Relaxed structures from a DFT study of the reaction C4H12NOSi* + H* → C4H13NOSi at a full inhibitor layer of bis(dimethylamino)dimethylsilane (bound by SiMe2(NMe2)2 + H* → SiC4H12N* + C2H7N; 0.7 per nm²) on methylated amorphous SiO2 (a model of SiOCH), with 2.8 Si-CH3 and 1.4 OH per nm²

They can include metastable forms and reference structures, such as a clean host or a free molecule. Learned potentials proposed many of the starting structures, and made any amorphous part.

A slab (C4H18O55Si29), relaxed in r2SCAN+rVV10 with the first 34 atoms held:
106
Lattice="12.0481 0 0 -0.1842 12.0409 0 0 0 30" pbc="T T F"
H 6.495 8.504 6
H 1.397 2.37 6.221
H 5.891 4.253 6.189
H 11.44 11.547 6.235
O 0.269 11.591 6.618
O 0.771 2.226 6.933
O 8.161 3.645 7.092
H 10.633 4.226 7.212
Si 6.606 3.958 7.436
Si 6.571 8.685 7.449
Si 0.771 0.764 7.654
O 7.192 10.182 7.744
H 2.94 4.14 7.884
Si 9.444 3.98 8.027
O 5.941 2.668 8.148
O 7.549 7.546 8.092
O 5.076 8.57 8.086
O 2.237 0.405 8.21
O 6.488 5.182 8.481
O 9.145 0.083 8.704
O 11.695 0.874 8.784
O 9.067 5.368 8.81
O 3.884 10.753 8.875
O 9.703 2.679 8.951
Si 7.654 6.183 8.968
Si 7.948 10.878 9.001
Si 3.326 0.06 9.346
Si 10.2 1.178 9.301
Si 4.285 9.267 9.312
O 8.806 9.659 9.647
O 2.968 8.441 9.835
O 6.863 11.426 10.101
O 5.329 9.28 10.562
O 2.308 11.819 10.685
Si 3.103 4.291 9.337
O 3.169 5.885 9.469
O 4.467 1.143 9.63
Si 5.39 2.45 9.651
O 4.458 3.705 10.026
O 1.869 3.613 10.144
O 7.302 6.438 10.517
Si 2.873 7.014 10.559
O 6.623 2.305 10.706
O 10.342 1.16 10.891
O 1.386 6.727 11.143
Si 9.131 9.421 11.224
O 11.736 3.378 11.478
O 10.6 10 11.498
O 8.965 3.24 11.635
Si 1.316 3.352 11.644
O 4.088 7.076 11.637
Si 7.079 11.492 11.73
Si 10.427 2.52 11.791
O 8.977 7.918 11.752
Si 7.578 2.468 11.992
Si 7.656 6.987 11.997
Si 4.978 8.415 11.95
Si 1.909 0.287 12.103
O 8.069 10.294 12.092
O 1.884 1.926 12.19
O 8.196 0.822 12.311
O 0.193 11.864 12.275
O 6.402 7.904 12.527
O 1.708 4.608 12.617
Si 1.102 6.14 12.635
O 5.816 11.557 12.697
Si 11.275 10.694 12.787
O 4.077 9.319 12.937
O 7.974 5.811 13.022
O 11.631 6.075 13.187
O 2.569 11.559 13.231
O 10.511 1.937 13.289
O 6.829 2.849 13.314
O 0.032 9.528 13.536
O 1.794 7.29 13.563
Si 9.47 0.778 13.691
O 10.076 11.412 13.683
Si 3.305 10.313 13.976
Si 0.996 8.492 14.352
Si 5.837 11.64 14.417
Si 8.294 5.428 14.611
H 6.815 9.436 14.687
O 8.444 3.842 14.812
Si 11.292 6.233 14.816
H 8.124 10.599 14.83
O 6.157 1.11 14.851
O 8.613 1.271 14.912
Si 7.33 2.438 14.931
O 2.219 9.451 14.85
O 4.408 11.002 14.908
O 9.691 6.237 14.963
C 7.077 10.428 15.06
O -0.045 7.667 15.296
H 11.586 3.899 15.438
H 5.981 5.811 15.353
H 6.945 7.285 15.462
H 1.072 4.774 15.608
C 6.962 6.206 15.625
C -0.008 4.841 15.755
H 6.976 10.415 16.149
H 5.692 3.45 16.444
C 6.654 2.95 16.59
H 7.111 6.031 16.691
H 11.855 4.959 16.824
H 7.31 3.626 17.134
H 6.447 2.066 17.192
